Relaxed structures: P4/mmm TiAlN2(001) [rock salt (100)] on P-3m1 Ti2O(10-10)

5 cells of TiAlN2(001) on 3 of Ti2O(10-10), with [100] along [1-210]; the film is strained by +0.9% and −1.2% in the plane and +0.4% along its normal. The learned potential PET-MAD placed the film on the substrate, for up to three pairs of terminations. DFT then relaxed up to 6 Å on each side of the interface, with the rest of the substrate held and the rest of the film rigid, and the same atoms of each slab alone.

The strained slab of P4/mmm TiAlN2(001) [rock salt (100)] alone (15 Al, 30 N and 15 Ti atoms), relaxed in r2SCAN+rVV10:
60
Lattice="2.9481 0 0 0 14.4409 0 0 0 24" pbc="T T F"
N 1.474 1.295 6.722
N 1.474 4.183 6.722
N 1.474 7.072 6.722
N 1.474 9.96 6.722
N 1.474 12.848 6.722
Ti 0 2.739 6.765
Ti 0 5.628 6.765
Ti 0 8.516 6.765
Ti 0 11.404 6.765
Ti 0.001 14.292 6.765
Al 1.475 1.295 8.807
N 0 2.739 8.796
Al 1.474 4.183 8.807
N 0 5.628 8.796
Al 1.474 7.072 8.807
N 0 8.516 8.796
Al 1.474 9.96 8.807
N 0 11.404 8.796
Al 1.474 12.848 8.807
N 0.001 14.292 8.796
N 1.474 1.295 10.893
Ti 0 2.739 10.898
N 1.474 4.183 10.893
Ti 0 5.628 10.898
N 1.474 7.072 10.893
Ti 0 8.516 10.898
N 1.474 9.96 10.893
Ti 0 11.404 10.898
N 1.474 12.848 10.893
Ti 0 14.292 10.898
Al 1.474 1.295 12.99
N 0.001 2.739 12.99
Al 1.474 4.183 12.99
N 0.001 5.628 12.99
Al 1.474 7.072 12.99
N 0.001 8.516 12.99
Al 1.474 9.96 12.99
N 0.001 11.404 12.99
Al 1.474 12.848 12.99
N 0.001 14.292 12.99
N 1.474 1.295 15.07
Ti 0 2.739 15.076
N 1.474 4.183 15.07
Ti 0 5.628 15.076
N 1.474 7.071 15.07
Ti 0 8.516 15.076
N 1.474 9.96 15.07
Ti 0 11.404 15.076
N 1.474 12.848 15.07
Ti 0 14.292 15.076
Al 1.474 1.298 17.151
N 2.944 2.74 17.238
Al 1.474 4.186 17.151
N 2.944 5.628 17.238
Al 1.474 7.074 17.151
N 2.944 8.516 17.238
Al 1.474 9.962 17.151
N 2.944 11.404 17.238
Al 1.474 12.85 17.151
N 2.944 14.293 17.238

The interface (15 Al, 30 N, 15 O and 45 Ti atoms), relaxed in r2SCAN+rVV10:
105
Lattice="2.9481 0 0 0 14.4409 0 0 0 38.4" pbc="T T F"
O 1.476 4.728 7.134
O 1.476 9.542 7.134
O 1.476 14.355 7.134
Ti 0.001 3.675 7.795
Ti 0.001 8.488 7.795
Ti 0.001 13.302 7.795
Ti 1.48 1.326 8.523
Ti 1.48 6.139 8.523
Ti 1.48 10.953 8.523
O 0.001 0.012 9.466
O 0.001 4.826 9.466
O 0.001 9.639 9.466
Ti 1.471 3.521 10.335
Ti 1.471 8.335 10.335
Ti 1.471 13.148 10.335
Ti 0.002 1.286 11.152
Ti 0.002 6.1 11.152
Ti 0.002 10.913 11.152
O 1.474 0 12.003
O 1.474 4.814 12.003
O 1.474 9.627 12.003
Ti 0 3.517 12.854
Ti 0 8.33 12.854
Ti 0 13.144 12.854
Ti 1.475 1.274 13.712
Ti 1.475 6.13 13.702
Ti 1.475 10.926 13.736
O 0.001 4.838 14.535
O 0.001 9.637 14.579
O 0.001 14.421 14.572
Ti 1.475 3.489 15.295
Ti 1.475 8.36 15.404
Ti 1.475 13.153 15.425
Ti 0.001 1.26 16.282
Ti 0.001 6.125 16.269
Ti 0.001 10.878 16.325
O 1.476 4.793 16.97
O 1.475 9.576 17.174
O 1.476 0.057 17.253
Ti 0.002 3.557 17.716
Ti 0.001 8.266 17.995
Ti 0.002 13.198 17.988
Ti 1.476 10.871 18.843
Ti 1.476 1.609 18.869
Ti 1.476 5.632 18.886
Al 0.002 3.619 20.446
Al 0.003 12.374 20.723
Al 0.003 9.389 20.767
N 1.477 2.152 20.95
N 1.477 5.135 20.939
Al 0.003 0.647 21.002
Al 0.003 6.654 20.992
N 1.477 10.87 20.979
N 1.478 8.019 21.114
N 1.477 13.732 21.129
Ti 1.477 2.253 22.968
Ti 1.477 5.041 22.951
Ti 1.477 10.874 23.005
N 0.003 0.756 23.125
N 0.003 6.546 23.113
Ti 1.477 8.025 23.117
Ti 1.477 13.713 23.115
N 0.003 3.647 23.182
N 0.003 9.434 23.197
N 0.003 12.307 23.215
Al 0.003 0.786 25.171
N 1.477 2.201 25.21
Al 0.003 3.652 25.171
N 1.477 5.102 25.206
Al 0.003 6.511 25.166
N 1.478 7.974 25.24
Al 0.003 9.443 25.209
N 1.477 10.868 25.237
Al 0.003 12.3 25.213
N 1.477 13.769 25.246
N 0.003 0.762 27.316
Ti 1.477 2.206 27.316
N 0.003 3.65 27.316
Ti 1.477 5.094 27.316
N 0.003 6.538 27.316
Ti 1.477 7.982 27.316
N 0.003 9.427 27.316
Ti 1.477 10.871 27.316
N 0.003 12.315 27.316
Ti 1.477 13.759 27.316
Al 0.004 0.762 29.397
N 1.476 2.206 29.397
Al 0.004 3.65 29.397
N 1.476 5.094 29.397
Al 0.004 6.538 29.397
N 1.476 7.983 29.397
Al 0.004 9.427 29.397
N 1.476 10.871 29.397
Al 0.004 12.315 29.397
N 1.476 13.759 29.397
Ti 1.472 2.204 31.406
Ti 1.472 5.093 31.406
Ti 1.472 7.981 31.406
Ti 1.472 10.869 31.406
Ti 1.472 13.757 31.406
N 2.946 0.761 31.457
N 2.946 3.649 31.457
N 2.946 6.537 31.457
N 2.946 9.426 31.457
N 2.946 12.314 31.457

The strained slab of P4/mmm TiAlN2(001) [rock salt (100)] alone (15 Al, 30 N and 15 Ti atoms), relaxed in r2SCAN+rVV10:
60
Lattice="2.9481 0 0 0 14.4409 0 0 0 24" pbc="T T F"
N 1.483 2.205 6.731
N 1.483 5.093 6.731
N 1.483 7.981 6.731
N 1.483 10.87 6.731
N 1.483 13.758 6.731
Al 0.009 0.761 6.838
Al 0.009 3.649 6.838
Al 0.009 6.537 6.838
Al 0.009 9.425 6.838
Al 0.009 12.314 6.838
N 0.009 0.761 8.893
Ti 1.483 2.205 8.891
N 0.009 3.649 8.893
Ti 1.483 5.093 8.891
N 0.009 6.537 8.893
Ti 1.483 7.981 8.891
N 0.009 9.425 8.893
Ti 1.483 10.869 8.891
N 0.009 12.314 8.893
Ti 1.483 13.758 8.891
Al 0.009 0.761 10.989
N 1.483 2.205 11
Al 0.009 3.649 10.989
N 1.483 5.093 11
Al 0.009 6.537 10.989
N 1.483 7.981 11
Al 0.009 9.425 10.989
N 1.483 10.869 11
Al 0.009 12.313 10.989
N 1.483 13.757 11
N 0.01 0.761 13.094
Ti 1.484 2.205 13.094
N 0.01 3.649 13.094
Ti 1.484 5.093 13.094
N 0.01 6.537 13.094
Ti 1.484 7.981 13.094
N 0.01 9.425 13.094
Ti 1.484 10.869 13.094
N 0.01 12.313 13.094
Ti 1.484 13.757 13.094
Al 0.01 0.761 15.175
N 1.482 2.205 15.174
Al 0.01 3.649 15.175
N 1.482 5.093 15.174
Al 0.01 6.537 15.175
N 1.482 7.981 15.174
Al 0.01 9.425 15.175
N 1.482 10.869 15.174
Al 0.01 12.313 15.175
N 1.482 13.758 15.174
N 0.004 0.76 17.235
Ti 1.478 2.203 17.184
N 0.004 3.648 17.235
Ti 1.478 5.091 17.184
N 0.004 6.536 17.235
Ti 1.478 7.979 17.184
N 0.004 9.424 17.235
Ti 1.478 10.868 17.184
N 0.004 12.312 17.235
Ti 1.478 13.756 17.184

The interface (15 Al, 30 N, 15 O and 45 Ti atoms), relaxed in r2SCAN+rVV10:
105
Lattice="2.9481 0 0 0 14.4409 0 0 0 38.4" pbc="T T F"
Ti 2.945 3.571 7.226
Ti 2.945 8.384 7.226
Ti 2.945 13.198 7.226
Ti 1.476 1.279 8.03
Ti 1.476 6.092 8.03
Ti 1.476 10.906 8.03
O 0 4.805 8.868
O 0 9.619 8.868
O 0 14.433 8.868
Ti 1.473 3.525 9.711
Ti 1.473 8.338 9.711
Ti 1.473 13.152 9.711
Ti 0.003 1.274 10.568
Ti 0.003 6.088 10.568
Ti 0.003 10.901 10.568
O 1.475 4.81 11.404
O 1.475 9.624 11.404
O 1.475 14.438 11.404
Ti 0 3.517 12.247
Ti 0 8.33 12.247
Ti 0 13.144 12.247
Ti 1.474 1.297 13.098
Ti 1.474 6.111 13.098
Ti 1.474 10.924 13.098
O 0 9.596 13.929
O 0 0.006 13.951
O 0 4.814 13.984
Ti 1.474 13.132 14.749
Ti 1.474 3.526 14.837
Ti 1.474 8.301 14.811
Ti 0 10.892 15.573
Ti 0 1.296 15.677
Ti 0 6.089 15.732
O 1.474 14.434 16.443
O 1.474 9.61 16.456
O 1.474 4.799 16.558
Ti 2.948 13.056 17.236
Ti 2.948 8.369 17.427
Ti 0 3.416 17.479
Ti 1.474 10.94 18.06
Ti 1.474 1.136 18.342
Ti 1.474 6.204 18.393
O 2.948 14.253 18.716
O 0 4.852 18.835
O 2.948 9.763 18.892
Ti 2.948 8.117 20.337
Ti 2.948 2.394 20.545
Ti 2.948 10.86 20.612
Ti 2.947 13.753 20.568
N 1.474 0.888 20.693
Ti 2.948 5.176 20.739
N 1.474 6.637 20.677
N 1.474 12.333 20.736
N 1.474 3.76 20.93
N 1.474 9.43 20.96
Al 1.474 0.838 22.691
N 2.948 2.244 22.832
Al 1.474 3.698 22.842
Al 1.474 6.652 22.758
Al 1.474 9.443 22.818
N 2.948 10.949 22.838
Al 1.474 12.348 22.755
N 2.948 13.824 22.769
N 2.948 5.197 22.863
N 2.948 7.998 22.873
N 1.474 0.813 24.941
Ti 2.948 2.234 24.917
N 1.474 3.699 24.924
Ti 2.948 5.162 24.926
Ti 2.948 8.022 24.933
N 1.474 9.483 24.934
Ti 2.948 10.939 24.91
N 1.474 12.374 24.927
Ti 2.948 13.821 24.893
N 1.474 6.592 24.977
Al 1.474 0.816 27.02
N 2.948 2.26 27.02
Al 1.474 3.704 27.02
N 2.948 5.148 27.02
Al 1.474 6.593 27.02
N 2.948 8.037 27.02
Al 1.474 9.481 27.02
N 2.948 10.925 27.02
Al 1.474 12.369 27.02
N 2.948 13.813 27.02
N 1.473 0.816 29.1
Ti 2.947 2.26 29.106
N 1.473 3.704 29.1
Ti 2.947 5.148 29.106
N 1.473 6.592 29.1
Ti 2.947 8.037 29.106
N 1.473 9.48 29.1
Ti 2.947 10.925 29.106
N 1.473 12.369 29.1
Ti 2.947 13.813 29.106
Al 1.474 0.818 31.181
Al 1.474 3.707 31.181
Al 1.474 6.595 31.181
Al 1.474 9.483 31.181
Al 1.474 12.371 31.181
N 2.943 2.261 31.267
N 2.943 5.149 31.267
N 2.943 8.037 31.267
N 2.943 10.925 31.267
N 2.943 13.814 31.267

The slab of P-3m1 Ti2O(10-10) alone (15 O and 30 Ti atoms), relaxed in r2SCAN+rVV10:
45
Lattice="2.9481 0 0 0 14.4409 0 0 0 25.6" pbc="T T F"
Ti 2.945 3.571 7
Ti 2.945 8.384 7
Ti 2.945 13.198 7
Ti 1.476 1.279 7.804
Ti 1.476 6.092 7.804
Ti 1.476 10.906 7.804
O 0 4.805 8.643
O 0 9.619 8.643
O 0 14.433 8.643
Ti 1.473 3.525 9.486
Ti 1.473 8.338 9.486
Ti 1.473 13.152 9.486
Ti 0.003 1.274 10.342
Ti 0.003 6.088 10.342
Ti 0.003 10.901 10.342
O 1.475 4.81 11.178
O 1.475 9.624 11.178
O 1.475 14.438 11.178
Ti 0 3.517 12.021
Ti 0 8.33 12.021
Ti 0 13.144 12.021
Ti 1.474 1.297 12.872
Ti 1.474 6.111 12.872
Ti 1.474 10.924 12.872
O 0 4.808 13.726
O 0 9.622 13.726
O 0 14.435 13.726
Ti 1.474 3.527 14.588
Ti 1.474 8.341 14.588
Ti 1.474 13.155 14.588
Ti 0 1.293 15.405
Ti 0 6.107 15.405
Ti 0 10.92 15.405
O 1.474 4.781 16.26
O 1.474 9.595 16.26
O 1.474 14.408 16.26
Ti 0 3.503 17.231
Ti 0 8.316 17.231
Ti 0 13.13 17.231
Ti 1.474 1.091 17.946
Ti 1.474 5.904 17.946
Ti 1.474 10.718 17.946
O 0 0.115 18.646
O 0 4.929 18.646
O 0 9.742 18.646
